Relaxed surfaces of CoPd6Au2Zr8Pb8 (P-42m)

Miller indices refer to the conventional cell with roughly a = 6.4 Å, c = 12.9 Å. A slab's termination, or an adsorbate's site, needn't be the most stable one. Unless it was free, the lattice is the bulk crystal's, which may come from another functional.

A (001) slab (2 Au, 1 Co, 8 Pb, 6 Pd and 8 Zr atoms, net moment 0.8 μB), relaxed in PBEsol with the first 12 atoms held:
25
Lattice="6.4271 0 0 0 6.4271 0 0 0 26.2941" pbc="T T F"
Zr 1.582 1.582 10.71
Pb 4.768 1.66 10.738
Pb 1.66 4.768 10.738
Zr 4.845 4.845 10.71
Au 0 0 12.412
Pd 3.214 3.214 12.411
Pb 1.639 1.639 14.028
Zr 4.807 1.62 14.003
Zr 1.62 4.807 14.003
Pb 4.788 4.788 14.028
Pd 3.214 0 15.603
Pd 0 3.214 15.603
Pb 1.846 1.846 7.35
Pb 4.581 4.581 7.35
Zr 5.188 1.239 7.621
Zr 1.239 5.188 7.621
Pd 3.214 0 9.113
Pd 0 3.214 9.113
Co 0 0 9.225
Zr 1.646 1.646 17.175
Zr 4.781 4.781 17.175
Pb 4.803 1.624 17.251
Pb 1.624 4.803 17.251
Au 0 0 18.734
Pd 3.214 3.214 18.689

A (102) slab (6 Au, 3 Co, 24 Pb, 18 Pd and 24 Zr atoms, net moment 4.7 μB), relaxed in PBEsol with the first 25 atoms held:
75
Lattice="6.4271 0 0 0 18.2591 0 0 0 26.5052" pbc="T T F"
Pd 3.214 0.085 12.085
Zr 4.845 2.441 12.124
Co 0 4.685 12.12
Pd 3.214 4.685 12.12
Zr 4.845 6.93 12.117
Pb 1.66 7.003 12.081
Zr 4.807 11.538 12.145
Pd 3.214 13.815 12.12
Pb 1.639 16.087 12.065
Zr 4.807 16.092 12.096
Pb 1.66 2.367 12.159
Pd 3.214 9.286 12.156
Pb 1.639 11.542 12.176
Zr 1.582 0.144 14.441
Pb 4.768 0.179 14.367
Pd 0 2.423 14.403
Zr 1.582 4.702 14.364
Pb 4.768 4.667 14.439
Au 0 7.024 14.439
Zr 1.62 9.295 14.408
Pb 4.788 9.326 14.412
Pd 0 11.552 14.403
Zr 1.62 13.81 14.397
Pb 4.788 13.779 14.393
Au 0 16.081 14.366
Pb 1.419 2.39 7.166
Pb 1.55 11.456 7.176
Pb 1.544 7.034 7.274
Pb 1.415 16.098 7.302
Pd 3.173 4.679 7.626
Zr 4.837 7.022 7.638
Zr 4.83 11.485 7.615
Pd 3.203 0.13 7.683
Zr 4.674 2.413 7.691
Pd 3.36 9.265 7.7
Pd 3.193 13.793 7.663
Zr 4.699 16.083 7.744
Co 6.377 9.243 7.803
Zr 1.642 0.074 9.778
Au 0.057 2.405 9.792
Zr 1.623 4.72 9.798
Pb 4.804 4.748 9.808
Pd 0.041 6.984 9.813
Zr 1.687 9.23 9.815
Au 0.089 11.534 9.809
Zr 1.646 13.854 9.781
Pd 6.41 16.078 9.844
Pb 4.837 0.097 9.868
Pb 4.82 13.805 9.858
Pb 4.838 9.22 9.993
Pb 1.741 2.477 16.581
Pb 1.614 11.544 16.625
Co 6.093 0.114 16.698
Pd 3.3 0.165 16.685
Pd 3.249 4.782 16.686
Pb 1.678 7.019 16.721
Pd 3.223 9.298 16.686
Zr 4.817 11.549 16.718
Pd 3.201 13.785 16.664
Pb 1.709 16.137 16.698
Zr 4.833 16.058 16.718
Zr 4.844 7.031 16.762
Zr 4.997 2.409 16.891
Zr 1.118 0.319 18.542
Zr 1.33 4.663 18.661
Zr 1.526 9.313 18.81
Zr 1.513 13.83 18.791
Pd 6.388 16.072 18.809
Pd 6.383 7.036 18.854
Au 6.404 11.568 18.989
Pb 4.569 13.858 19.234
Pb 4.393 4.997 19.303
Pb 4.589 9.264 19.263
Pb 4.48 18.213 19.303
Au 6.059 2.549 19.415

A (101) slab (4 Au, 2 Co, 16 Pb, 12 Pd and 16 Zr atoms), relaxed in PBEsol with the first 16 atoms held:
50
Lattice="6.4271 0 0 0 14.4731 0 0 0 26.5173" pbc="T T F"
Pb 1.66 9.432 11.147
Au 0 0.097 11.842
Pd 3.214 7.242 11.797
Pb 1.639 5.095 12.489
Zr 4.807 5.108 12.517
Zr 1.582 12.342 12.504
Pb 4.768 12.332 12.585
Pd 3.214 2.955 13.259
Pd 0 10.192 13.259
Pb 4.768 8.051 13.932
Pb 1.639 0.816 14.028
Zr 4.807 0.802 14
Zr 1.582 8.042 14.013
Au 0 5.814 14.676
Pd 3.214 13.142 14.721
Pb 1.66 10.952 15.37
Pd 6.061 13.029 7.41
Pb 4.333 10.788 7.861
Pb 1.473 3.722 8.106
Zr 4.679 3.815 8.475
Zr 1.016 11.129 8.622
Au 6.414 8.598 8.75
Pd 3.264 1.624 9.028
Pb 1.627 13.954 9.39
Pb 4.673 6.525 9.512
Zr 4.887 13.641 9.588
Zr 1.586 6.445 9.665
Pd 6.387 4.403 10.439
Pd 3.228 11.645 10.372
Co 6.342 11.705 10.615
Zr 4.912 9.487 10.926
Zr 1.644 2.263 11.049
Pb 4.822 2.24 11.129
Pb 4.81 3.666 15.388
Zr 1.627 3.645 15.469
Zr 4.857 10.951 15.478
Pd 6.383 1.512 16.106
Pd 3.222 8.719 16.11
Co 6.102 8.782 16.1
Zr 1.577 13.921 16.833
Zr 4.877 6.692 16.901
Pb 4.776 13.775 16.972
Pb 1.574 6.441 17.103
Pd 3.228 4.306 17.477
Au 0.099 11.714 17.701
Zr 1.21 9.223 17.884
Zr 4.646 2.136 18.05
Pb 1.245 2.458 18.544
Pb 4.666 9.455 18.463
Pd 2.956 0.272 18.85

A (110) slab (6 Au, 3 Co, 24 Pb, 18 Pd and 24 Zr atoms, net moment 4.3 μB), relaxed in PBEsol with the first 25 atoms held:
75
Lattice="9.0893 0 0 0 12.9678 0 0 0 26.4363" pbc="T T F"
Co 4.545 0 12.045
Pb 2.198 1.619 12.045
Pb 6.892 1.619 12.045
Pd 0 3.292 12.045
Au 4.545 3.293 12.045
Zr 2.253 4.884 12.045
Zr 6.836 4.884 12.045
Pb 2.226 8.059 12.045
Pb 6.863 8.059 12.045
Pd 0 9.675 12.045
Au 4.545 9.675 12.045
Zr 2.307 11.376 12.045
Zr 6.782 11.376 12.045
Pb 0 11.349 14.242
Pd 2.272 0 14.317
Pd 6.817 0 14.317
Zr 4.545 1.592 14.282
Pb 0 4.909 14.271
Pd 2.272 6.484 14.317
Pd 6.817 6.484 14.317
Zr 0 8.084 14.298
Zr 4.545 8.084 14.336
Zr 0 1.592 14.352
Pb 4.545 4.909 14.363
Pb 4.545 11.349 14.392
Pb 2.31 1.467 7.185
Pb 6.78 1.467 7.185
Pb 2.301 7.933 7.21
Pb 6.789 7.933 7.21
Au 0 3.251 7.433
Au 0 9.792 7.538
Pd 4.545 3.27 7.588
Zr 2.254 4.828 7.632
Zr 6.835 4.828 7.632
Pd 4.545 9.684 7.604
Zr 2.245 11.338 7.613
Zr 6.845 11.338 7.613
Co 0 12.907 7.762
Zr 4.545 1.643 9.71
Zr 0 1.67 9.742
Pb 4.545 4.945 9.73
Zr 0 8.105 9.738
Zr 4.545 8.112 9.689
Pb 4.545 11.4 9.71
Pd 2.268 0.045 9.759
Pd 6.821 0.045 9.759
Pb 0 4.909 9.815
Pd 2.265 6.505 9.76
Pd 6.824 6.505 9.76
Pb 0 11.38 9.941
Pb 2.293 1.653 16.538
Pb 6.797 1.653 16.538
Pb 2.285 8.115 16.546
Pb 6.804 8.115 16.546
Pd 4.545 3.254 16.583
Au 0 3.356 16.63
Zr 2.312 4.916 16.64
Zr 6.777 4.916 16.64
Pd 4.545 9.668 16.601
Au 0 9.785 16.629
Zr 2.318 11.382 16.62
Zr 6.771 11.382 16.62
Co 0 12.613 16.92
Zr 0 1.44 18.682
Zr 4.545 1.513 18.678
Pd 2.286 6.49 18.731
Pd 6.803 6.49 18.731
Zr 0 7.942 18.704
Zr 4.545 8.014 18.708
Pd 2.281 12.958 18.711
Pd 6.808 12.958 18.711
Pb 4.545 4.682 19.109
Pb 4.545 11.163 19.113
Pb 0 4.764 19.229
Pb 0 11.159 19.344

A (103) slab (6 Au, 3 Co, 24 Pb, 18 Pd and 24 Zr atoms, net moment 3.5 μB), relaxed in PBEsol with the first 27 atoms held:
75
Lattice="6.4271 0 0 0 23.2365 0 0 0 25.6761" pbc="T T F"
Pd 3.214 8.066 11.002
Au 0 19.741 11.087
Pb 1.66 10.29 11.524
Zr 4.845 10.369 11.503
Zr 1.62 21.974 11.503
Pb 4.788 22.003 11.513
Pd 0 0.952 11.941
Co 0 12.57 11.941
Pd 3.214 12.57 11.941
Pb 4.788 3.137 12.369
Zr 1.62 3.167 12.379
Zr 4.845 14.771 12.379
Pb 1.66 14.851 12.358
Au 0 5.399 12.795
Pd 3.214 17.074 12.88
Zr 1.582 7.662 13.324
Pb 4.768 7.711 13.258
Pb 1.639 19.283 13.343
Zr 4.807 19.284 13.311
Pd 0 9.904 13.734
Pd 3.214 21.522 13.734
Pb 1.639 0.525 14.126
Zr 1.582 12.145 14.145
Zr 4.807 0.523 14.158
Pb 4.768 12.097 14.211
Pd 3.214 2.733 14.589
Au 0 14.408 14.674
Au 5.8 2.118 7.451
Pb 4.247 4.537 7.6
Pb 1.575 15.761 7.773
Zr 4.837 15.745 8.08
Zr 1.283 3.968 8.243
Pd 6.342 6.297 8.486
Pb 4.612 8.586 8.532
Pd 3.328 17.944 8.538
Pb 1.489 20.137 8.476
Co 6.283 17.728 8.624
Zr 1.542 8.511 8.926
Zr 4.81 20.115 8.876
Au 0.061 10.769 9.22
Pd 3.213 22.313 9.34
Pb 4.697 13.014 9.491
Pb 1.526 1.271 9.553
Zr 4.705 1.404 9.804
Zr 1.541 13.048 9.757
Pd 3.16 3.61 10.156
Pd 0.001 15.25 10.183
Zr 4.795 5.852 10.546
Pb 1.638 5.888 10.568
Zr 1.643 17.501 10.601
Pb 4.802 17.429 10.768
Pb 1.713 4.991 15.082
Zr 4.866 4.967 15.132
Pb 4.781 16.639 15.055
Zr 1.596 16.657 15.132
Co 6.118 7.398 15.442
Pd 3.236 7.298 15.508
Pd 6.351 18.867 15.495
Zr 1.561 21.009 15.93
Zr 4.859 9.432 16.091
Pb 1.576 9.696 16.144
Pb 4.77 21.194 16.078
Au 0.093 0.106 16.431
Pd 3.2 11.899 16.368
Zr 1.572 2.336 16.711
Zr 4.69 14.02 16.782
Pb 4.629 2.241 17.099
Pd 6.404 4.497 17.175
Pd 3.117 16.198 17.195
Zr 1.133 7.043 17.259
Pb 1.37 13.894 17.265
Zr 4.567 18.487 17.48
Pb 4.669 6.812 17.886
Pb 1.2 18.243 18.025
Pd 2.928 20.457 18.045
